Relaxed structures: amorphous Co72Ta11Fe10Zr7

A learned potential made each cell by melting and quenching, and DFT then relaxed it at 0 K.

A cell of the glass, with its volume free (Co71Fe10Ta11Zr7), relaxed in r2SCAN:
99
Lattice="10.7331 0 0 0 10.7331 0 0 0 10.7331" pbc="T T T"
Co 8.385 2.123 0.123
Co 1.132 3.415 0.246
Fe 10.064 8.406 0.196
Co 3.254 9.869 0.179
Co 3.594 2.907 0.274
Co 10.55 1.509 0.552
Fe 2.843 5.474 0.849
Zr 7.321 4.722 1.017
Ta 5.558 8.963 1.134
Co 7.702 7.403 1.195
Fe 9.745 6.005 1.31
Co 4.751 1.047 1.373
Ta 8.215 10.188 1.446
Ta 2.182 1.053 1.453
Co 3.351 7.805 1.631
Co 9.611 3.619 1.718
Co 1.09 6.984 1.745
Co 1.463 9.264 1.733
Co 5.283 6.442 1.759
Co 6.833 1.78 1.898
Co 4.999 3.856 2.064
Co 0.884 4.652 2.18
Co 10.571 10.621 2.343
Co 2.8 3.366 2.478
Co 9.618 8.176 2.533
Co 9.019 1.594 2.617
Co 3.675 10.068 2.738
Co 0.604 2.24 3.043
Co 6.116 10.45 3.125
Co 3.239 5.825 3.197
Co 7.112 8.188 3.207
Co 7.426 3.491 3.263
Co 8.406 5.926 3.317
Co 2.123 8.054 3.646
Co 8.592 10.086 3.914
Co 1.732 10.618 3.928
Ta 5.262 2.054 4.006
Ta 0.095 6.328 4.033
Ta 4.647 8.035 4.046
Ta 6.008 5.257 4.055
Co 2.691 1.875 4.308
Ta 9.537 3.561 4.403
Co 1.494 4.096 4.413
Fe 0.048 9.108 4.369
Co 7.718 1.421 4.514
Co 3.809 4.027 4.633
Co 10.266 0.758 4.702
Fe 8.773 7.905 4.884
Co 4.244 10.501 5.05
Co 2.24 6.245 5.362
Co 6.673 7.276 5.438
Ta 6.702 9.862 5.55
Co 7.402 3.365 5.814
Co 8.8 5.678 5.797
Co 4.402 6.069 5.88
Zr 2.21 8.81 6.082
Co 0.397 4.993 6.276
Co 2.228 0.467 6.394
Co 6.051 1.444 6.419
Co 3.751 2.108 6.386
Zr 0.647 2.379 6.396
Co 5.281 3.84 6.441
Co 10.651 7.429 6.369
Co 9.516 9.703 6.501
Co 8.762 1.229 6.642
Fe 6.733 5.529 6.933
Co 2.794 4.145 6.967
Co 9.116 3.777 7.352
Zr 4.975 8.015 7.379
Co 4.411 0.059 7.452
Zr 8.093 7.882 7.701
Co 0.434 10.691 7.735
Co 6.902 10.384 8.017
Fe 9.922 5.87 8.115
Zr 2.141 6.532 8.055
Co 4.706 5.392 8.258
Ta 7.305 2.188 8.519
Co 0.719 4.092 8.537
Fe 0.133 8.412 8.528
Co 4.726 2.977 8.565
Co 2.738 9.409 8.666
Co 10.118 2.108 8.908
Zr 2.182 1.649 9.009
Fe 7.162 4.729 9.086
Ta 9.074 10.601 9.228
Co 2.815 4.45 9.446
Co 5.281 9.354 9.438
Co 4.539 0.83 9.739
Co 6.307 6.858 9.818
Co 9.459 4.171 9.97
Co 8.755 6.606 9.97
Co 4.052 7.341 10.097
Co 7.572 8.884 10.091
Co 0.576 5.927 10.237
Fe 0.801 10.297 10.253
Co 6.706 0.4 10.44
Co 1.805 7.937 10.42
Co 4.942 4.908 10.497
Co 5.922 2.7 10.63

A cell of the glass, with its volume free (Co73Fe10Ta11Zr7), relaxed in r2SCAN:
101
Lattice="10.8048 0 0 0 10.8048 0 0 0 10.8048" pbc="T T T"
Co 6.221 5.669 0.103
Zr 1.97 4.567 0.343
Co 3.678 0.495 0.464
Co 5.185 7.69 0.636
Co 8.562 2.425 0.671
Co 10.128 9.144 0.681
Co 10.606 6.312 0.812
Co 3.964 2.741 1.084
Co 6.221 3.402 1.069
Co 8.267 4.813 1.161
Zr 7.964 7.503 1.2
Fe 7.984 10.503 1.253
Fe 1.773 1.75 1.385
Co 4.375 5.213 1.518
Co 2.963 7.305 1.554
Co 5.893 0.939 1.681
Co 1.898 10.051 2.049
Co 4.224 9.555 2.137
Zr 10.526 3.747 2.246
Co 6.43 9.207 2.335
Zr 10.236 0.488 2.499
Ta 0.452 7.943 2.615
Co 3.678 1.108 2.785
Fe 1.746 5.703 2.823
Co 2.53 3.432 2.937
Co 5.212 7.219 2.949
Co 6.656 5.102 2.972
Ta 7.628 2.471 3.056
Co 5.045 3.068 3.082
Co 9.377 6.237 3.074
Co 9.106 9.001 3.152
Co 7.442 10.687 3.73
Co 1.491 1.305 3.849
Fe 3.03 8.078 3.75
Ta 4.101 5.199 4.002
Co 5.528 0.951 4.318
Co 9.91 2.595 4.272
Co 3.288 10.352 4.335
Co 0.141 5.243 4.446
Co 0.748 9.697 4.359
Zr 7.413 7.68 4.502
Co 5.272 9.262 4.572
Co 3.484 2.307 4.928
Zr 8.547 4.616 5.025
Co 2.137 6.314 5.081
Co 9.038 9.922 5.288
Co 7.999 1.577 5.453
Ta 5.784 3.291 5.516
Ta 10.301 7.481 5.501
Fe 10.496 0.857 5.601
Co 6.132 5.741 5.576
Ta 1.167 3.289 5.732
Co 4.316 7.252 5.707
Co 2.051 8.485 5.964
Co 6.844 10.268 6.045
Ta 2.197 0.302 6.27
Co 3.573 4.676 6.344
Co 4.73 0.907 6.539
Co 9.613 2.673 6.818
Co 4.196 9.396 6.767
Co 0.076 9.728 6.809
Co 1.123 5.527 6.917
Co 6.192 8.098 6.92
Co 7.99 6.489 7.121
Co 7.454 4.069 7.331
Co 2.783 2.398 7.376
Co 8.581 8.714 7.406
Co 8.947 0.224 7.69
Ta 6.901 1.648 7.708
Fe 9.807 5.017 7.68
Co 2.849 7.002 7.746
Co 0.494 7.67 7.777
Co 4.843 3.044 8.02
Zr 5.417 5.683 8.093
Ta 0.515 1.135 8.332
Co 2.115 9.452 8.336
Co 6.182 10.092 8.365
Co 0.693 3.562 8.525
Fe 2.813 4.565 8.502
Co 3.747 0.313 8.73
Fe 4.524 8.394 8.91
Co 9.065 2.658 9.05
Co 10.5 9.548 9.06
Co 0.957 5.898 9.247
Co 6.844 7.705 9.313
Co 7.953 5.395 9.351
Ta 9.507 7.25 9.444
Fe 6.854 3.444 9.686
Co 2.65 2.22 9.765
Co 8.174 9.537 9.788
Co 7.389 0.918 10.057
Co 5.22 1.721 10.085
Co 3.624 6.43 10.065
Co 4.541 4.082 10.15
Fe 9.701 0.522 10.349
Co 9.945 4.501 10.269
Ta 1.345 8.016 10.405
Co 1.343 10.771 10.565
Co 0.193 2.394 10.673
Co 3.391 9.163 10.727
Co 5.78 9.903 10.718

A cell of the glass, with its volume free (Co71Fe10Ta11Zr7), relaxed in r2SCAN:
99
Lattice="10.7409 0 0 0 10.7409 0 0 0 10.7409" pbc="T T T"
Fe 3.553 9.154 0.002
Fe 1.766 0.079 0.066
Co 9.573 0.458 0.059
Co 10.405 4.63 0.214
Co 7.019 6.864 0.2
Ta 6.06 9.284 0.438
Co 5.783 3.071 0.599
Co 8.436 9.005 0.793
Fe 2.194 5.017 0.933
Co 7.043 0.798 1.102
Co 4.582 6.876 1.201
Zr 2.862 2.251 1.304
Zr 8.8 2.767 1.334
Ta 0.143 9.112 1.31
Co 2.288 7.627 1.514
Co 4.577 0.385 1.587
Zr 9.105 6.512 1.636
Co 0.399 1.072 1.77
Co 4.263 4.555 1.916
Co 0.631 3.456 2.148
Ta 6.651 5.023 2.186
Co 8.926 0.217 2.368
Co 0.642 5.944 2.392
Co 6.644 7.77 2.381
Co 4.512 8.855 2.423
Co 2.284 10.03 2.462
Ta 5.609 2.358 2.98
Fe 6.59 10.31 3.165
Co 9.216 4.396 3.294
Co 2.754 5.86 3.502
Co 0.725 8.033 3.508
Ta 8.695 8.705 3.507
Co 2.86 3.456 3.605
Co 4.948 6.56 3.583
Co 7.931 1.901 3.717
Co 10.731 10.376 3.677
Co 10.255 2.075 3.801
Fe 1.775 1.329 3.894
Fe 3.12 8.138 4.045
Co 0.797 4.551 4.242
Zr 4.161 0.098 4.326
Co 7.403 6.428 4.27
Co 5.017 4.387 4.356
Co 5.738 8.423 4.715
Ta 9.805 6.308 4.851
Co 8.37 10.687 4.983
Ta 7.422 4.016 5.054
Fe 1.762 9.757 5.097
Co 6.287 1.519 5.422
Co 3.983 2.514 5.389
Co 9.829 3.501 5.596
Co 1.379 7.131 5.591
Co 10.253 8.838 5.576
Co 1.456 2.825 5.651
Ta 2.85 4.889 6.003
Co 8.008 8.185 6.046
Ta 10.628 0.663 6.065
Co 5.803 5.845 6.064
Co 3.842 7.147 6.053
Co 6.431 10.006 6.258
Co 8.453 1.936 6.45
Co 3.919 9.451 6.452
Fe 2.401 0.882 6.685
Co 0.375 5.039 6.759
Co 8.129 5.946 6.81
Co 4.691 0.923 7.095
Co 5.879 7.795 7.267
Co 1.307 9.196 7.304
Co 8.933 9.902 7.418
Co 0.496 2.568 7.712
Co 3.261 2.999 7.653
Zr 5.796 3.515 7.717
Ta 10.25 7.267 7.702
Co 6.924 0.988 7.838
Co 1.911 6.72 7.848
Co 4.153 5.597 8.142
Co 3.54 8.156 8.289
Zr 9.087 3.976 8.381
Co 5.457 9.726 8.529
Co 9.278 1.254 8.604
Co 6.714 5.884 8.616
Co 3.022 10.395 8.641
Co 0.603 0.222 8.682
Fe 7.652 8.177 8.901
Ta 1.398 4.613 8.998
Co 2.233 1.867 9.25
Co 9.901 9.177 9.493
Co 5.195 7.494 9.598
Co 7.654 10.486 9.619
Co 9.054 6.306 9.656
Co 1.513 8.608 9.655
Zr 4.87 1.131 9.847
Co 7.455 2.165 9.896
Co 3.602 3.783 9.929
Co 3.009 6.578 10.093
Co 0.264 2.345 10.313
Fe 5.278 5.211 10.414
Co 7.591 4.526 10.476
Co 0.552 6.74 10.478

A cell of the glass, with its volume free (Co73Fe10Ta11Zr7), relaxed in r2SCAN:
101
Lattice="10.8098 0 0 0 10.8098 0 0 0 10.8098" pbc="T T T"
Co 4.751 9.921 0.036
Co 0.141 8.179 0.163
Co 5.381 1.347 0.267
Co 6.36 3.501 0.289
Co 8.769 7 0.366
Co 6.535 8.393 0.422
Fe 2.523 8.988 0.406
Zr 10.3 2.604 0.623
Co 6.495 6.049 0.725
Co 2.308 6.695 0.865
Co 7.883 1.265 1.003
Fe 1.929 3.846 1.032
Ta 4.263 5.102 1.236
Zr 0.476 10.53 1.523
Co 4.482 7.932 1.742
Zr 8.456 9.466 1.693
Co 3.869 2.604 1.874
Fe 9.18 5.142 1.931
Co 6.086 10.295 2.043
Fe 10.171 7.44 2.308
Co 0.866 5.663 2.442
Co 1.601 1.8 2.527
Fe 6.005 1.951 2.484
Co 6.882 4.519 2.503
Co 1.644 8.414 2.512
Zr 3.564 10.562 2.543
Co 8.435 2.882 2.554
Co 7.684 7.007 2.755
Co 0.01 3.606 3.033
Co 5.538 6.407 3.273
Co 2.4 3.944 3.378
Co 7.94 0.716 3.521
Co 10.141 1.29 3.459
Ta 2.99 6.498 3.569
Co 10.188 9.513 3.615
Ta 4.83 4.022 4.019
Co 9.672 5.603 4.116
Co 4.787 8.734 4.079
Co 3.397 1.852 4.201
Co 7.252 9.432 4.235
Co 5.593 0.452 4.291
Co 0.586 7.322 4.354
Co 6.918 2.737 4.542
Ta 1.253 0.05 4.649
Co 8.911 7.811 4.577
Co 9.234 3.289 4.745
Co 1.039 2.503 4.89
Co 2.518 8.679 4.885
Zr 7.376 5.356 5.249
Ta 0.926 4.983 5.33
Co 6.301 7.615 5.367
Co 9.21 10.405 5.513
Co 4.395 6.195 5.556
Co 3.789 10.531 5.568
Co 7.305 0.769 5.849
Co 3.105 3.874 5.808
Fe 0.048 8.828 5.968
Co 5.053 2.108 6.053
Co 5.969 9.824 6.318
Fe 2.614 1.533 6.435
Co 10.071 6.623 6.415
Ta 9.942 1.751 6.516
Co 1.772 7.137 6.576
Co 9.546 4.457 6.723
Co 7.543 2.739 6.9
Co 5.318 4.323 6.856
Zr 8.155 8.313 7.123
Ta 3.995 8.36 7.08
Co 1.848 9.775 7.209
Co 1.067 3.199 7.278
Co 5.819 6.652 7.497
Co 3.379 5.73 7.644
Fe 10.269 10.291 7.802
Co 7.948 0.202 8.073
Co 3.509 3.23 8.077
Co 0.812 5.444 8.075
Zr 4.798 0.591 8.295
Ta 7.442 4.752 8.334
Fe 0.006 8.007 8.358
Co 1.86 1.03 8.479
Co 6.025 9.036 8.738
Co 5.883 2.802 8.754
Co 9.343 6.254 8.771
Co 9.904 3.769 8.88
Co 10.525 1.526 8.997
Co 3.242 9.672 9.13
Co 2.067 7.465 9.157
Co 5.133 5.007 9.381
Co 7.106 6.925 9.437
Fe 8.042 2.174 9.51
Co 1.426 3.303 9.558
Co 8.716 8.812 9.648
Co 0.914 9.946 9.625
Co 2.742 5.192 9.784
Ta 4.467 7.348 9.98
Co 3.938 3.116 10.317
Co 7.005 10.571 10.251
Co 9.461 0.082 10.375
Ta 0.221 5.624 10.566
Co 8.412 4.6 10.668
Ta 2.629 1.093 10.793
